Relaxed structures from a DFT study of the etch step (*Si)2(*SiBr)SiBr → the surface without it + SiBr2(g) (SiBr2 leaving, with its neighbour's Br) on Si(100)-(2×1), with one Br on each dimer atom

They can include metastable forms and reference structures, such as a clean host or a free molecule. Learned potentials proposed many of the starting structures, and made any amorphous part.

A slab (6 Br, 16 H and 55 Si atoms), relaxed in r2SCAN+rVV10 with the first 32 atoms held:
77
Lattice="10.8715 0 0 0 10.8715 0 0 0 27.5" pbc="T T F"
H 0.806 0.806 6.004
H 6.24 0.804 6
H 1.912 1.912 6.004
H 7.349 1.914 6
H 3.524 3.524 6.004
H 8.958 3.522 6
H 4.63 4.63 6.004
H 10.067 4.632 6
H 0.804 6.24 6
H 6.242 6.242 6.004
H 1.914 7.349 6
H 7.348 7.348 6.004
H 3.522 8.958 6
H 8.959 8.959 6.004
H 4.632 10.067 6
H 10.066 10.066 6.004
Si 0 0 6.927
Si 5.436 0 6.927
Si 2.718 2.718 6.927
Si 8.154 2.718 6.927
Si 0 5.436 6.927
Si 5.436 5.436 6.927
Si 2.718 8.154 6.927
Si 8.154 8.154 6.927
Si 4.077 1.359 8.286
Si 9.513 1.359 8.286
Si 1.359 4.077 8.286
Si 6.795 4.077 8.286
Si 4.077 6.795 8.286
Si 9.513 6.795 8.286
Si 1.359 9.513 8.286
Si 6.795 9.513 8.286
Si 5.463 2.684 9.632
Si 10.812 2.758 9.638
Si 8.214 5.395 9.638
Si 2.69 5.47 9.632
Si 5.411 8.193 9.648
Si 2.743 10.831 9.648
Si 8.137 0.022 9.652
Si 0.016 8.132 9.652
Si 1.292 1.324 10.857
Si 4.075 4.076 10.876
Si 6.862 6.828 10.858
Si 9.512 9.512 10.946
Si 6.8 1.367 11.084
Si 9.513 4.077 11.148
Si 1.354 6.787 11.084
Si 4.077 9.512 11.13
Si 2.631 2.72 12.119
Si 5.518 5.434 12.121
Si -0.001 0 12.268
Si 8.154 8.154 12.268
Si 5.425 0.067 12.509
Si 8.086 2.735 12.541
Si 0.068 5.418 12.54
Si 2.728 8.088 12.51
Si 3.974 1.624 13.644
Si 4.183 6.537 13.649
Si 9.533 1.274 13.746
Si 9.496 6.882 13.745
Si 6.803 9.426 13.745
Si 1.354 9.604 13.746
Si 1.525 3.95 13.787
Si 6.631 4.208 13.788
Si 4.083 4.082 14.159
Si 2.262 0.595 14.9
Si 0.481 2.198 14.923
Si 7.676 5.96 14.923
Si 5.897 7.565 14.902
Si 10.406 8.693 14.954
Si 8.622 10.335 14.954
Br 8.051 0.046 17.027
Br 2.924 0.15 16.979
Br 0.051 2.794 17.025
Br 8.106 5.359 17.024
Br 5.233 8.005 16.981
Br 0.104 8.11 17.028

A slab (6 Br, 16 H and 55 Si atoms), relaxed in r2SCAN+rVV10 with the first 32 atoms held:
77
Lattice="10.8715 0 0 0 10.8715 0 0 0 27.5" pbc="T T F"
H 0.806 0.806 6.004
H 6.24 0.804 6
H 1.912 1.912 6.004
H 7.349 1.914 6
H 3.524 3.524 6.004
H 8.958 3.522 6
H 4.63 4.63 6.004
H 10.067 4.632 6
H 0.804 6.24 6
H 6.242 6.242 6.004
H 1.914 7.349 6
H 7.348 7.348 6.004
H 3.522 8.958 6
H 8.959 8.959 6.004
H 4.632 10.067 6
H 10.066 10.066 6.004
Si 0 0 6.927
Si 5.436 0 6.927
Si 2.718 2.718 6.927
Si 8.154 2.718 6.927
Si 0 5.436 6.927
Si 5.436 5.436 6.927
Si 2.718 8.154 6.927
Si 8.154 8.154 6.927
Si 4.077 1.359 8.286
Si 9.513 1.359 8.286
Si 1.359 4.077 8.286
Si 6.795 4.077 8.286
Si 4.077 6.795 8.286
Si 9.513 6.795 8.286
Si 1.359 9.513 8.286
Si 6.795 9.513 8.286
Si 8.14 0.014 9.636
Si 5.485 2.669 9.62
Si 10.862 2.742 9.65
Si 2.683 5.47 9.636
Si 5.412 8.163 9.65
Si 10.867 8.158 9.631
Si 8.169 5.416 9.661
Si 2.738 10.856 9.661
Si 4.097 4.056 10.844
Si 1.378 1.388 10.961
Si 1.321 6.833 11.044
Si 6.766 6.775 10.961
Si 9.501 9.525 10.951
Si 6.818 1.336 11.069
Si 9.537 4.085 11.084
Si 4.069 9.489 11.084
Si 0.005 0.027 12.265
Si 2.779 2.791 12.256
Si 5.362 5.374 12.256
Si 8.127 8.149 12.265
Si 8.18 2.709 12.45
Si 0.018 5.478 12.48
Si 2.675 8.135 12.48
Si 5.445 10.845 12.45
Si 4.125 1.468 13.712
Si 6.685 4.028 13.712
Si 1.715 4.325 13.698
Si 3.829 6.438 13.699
Si 9.653 1.381 13.75
Si 9.413 6.861 13.754
Si 6.773 9.372 13.75
Si 1.293 9.612 13.754
Si 2.283 0.591 14.883
Si 0.693 2.431 14.905
Si 7.564 5.87 14.883
Si 5.724 7.46 14.904
Si 8.62 10.405 14.936
Si 4.805 3.349 14.965
Si 10.34 8.686 14.952
Br 2.861 0.132 16.99
Br 8.031 0.126 17.006
Br 0.156 2.874 17.019
Br 8.025 5.291 16.989
Br 5.282 7.997 17.019
Br 0.025 8.128 17.037

A slab (6 Br, 16 H and 55 Si atoms), relaxed in r2SCAN+rVV10 with the first 32 atoms held:
77
Lattice="10.8715 0 0 0 10.8715 0 0 0 27.5" pbc="T T F"
H 0.806 0.806 6.004
H 6.24 0.804 6
H 1.912 1.912 6.004
H 7.349 1.914 6
H 3.524 3.524 6.004
H 8.958 3.522 6
H 4.63 4.63 6.004
H 10.067 4.632 6
H 0.804 6.24 6
H 6.242 6.242 6.004
H 1.914 7.349 6
H 7.348 7.348 6.004
H 3.522 8.958 6
H 8.959 8.959 6.004
H 4.632 10.067 6
H 10.066 10.066 6.004
Si 0 0 6.927
Si 5.436 0 6.927
Si 2.718 2.718 6.927
Si 8.154 2.718 6.927
Si 0 5.436 6.927
Si 5.436 5.436 6.927
Si 2.718 8.154 6.927
Si 8.154 8.154 6.927
Si 4.077 1.359 8.286
Si 9.513 1.359 8.286
Si 1.359 4.077 8.286
Si 6.795 4.077 8.286
Si 4.077 6.795 8.286
Si 9.513 6.795 8.286
Si 1.359 9.513 8.286
Si 6.795 9.513 8.286
Si 5.47 2.683 9.636
Si 2.669 5.485 9.619
Si 0.014 8.14 9.636
Si 8.158 10.867 9.631
Si 10.856 2.738 9.661
Si 8.163 5.412 9.65
Si 5.416 8.17 9.661
Si 2.742 10.862 9.65
Si 4.057 4.097 10.844
Si 6.833 1.32 11.044
Si 1.388 1.378 10.961
Si 6.775 6.766 10.961
Si 9.525 9.501 10.951
Si 9.489 4.069 11.084
Si 1.336 6.818 11.068
Si 4.085 9.537 11.085
Si 0.027 0.005 12.265
Si 2.792 2.779 12.256
Si 5.375 5.362 12.256
Si 8.149 8.127 12.265
Si 10.846 5.445 12.45
Si 2.709 8.18 12.45
Si 5.479 0.018 12.48
Si 8.135 2.675 12.48
Si 4.325 1.715 13.698
Si 6.438 3.828 13.698
Si 1.468 4.124 13.713
Si 4.029 6.685 13.712
Si 9.372 6.773 13.749
Si 1.381 9.653 13.75
Si 9.612 1.292 13.755
Si 6.861 9.413 13.755
Si 2.431 0.692 14.905
Si 0.59 2.282 14.884
Si 7.46 5.723 14.904
Si 5.87 7.563 14.883
Si 10.406 8.619 14.936
Si 3.349 4.803 14.965
Si 8.686 10.338 14.953
Br 8.129 0.025 17.037
Br 2.872 0.156 17.02
Br 0.132 2.86 16.991
Br 7.999 5.28 17.018
Br 0.13 8.024 17.003
Br 5.292 8.021 16.99

A molecule (2 Br and 1 Si atoms), relaxed in r2SCAN+rVV10:
3
pbc="F F F"
Si 0.36 0.453 -0.742
Br -1.457 0.967 0.481
Br 1.097 -1.42 0.261
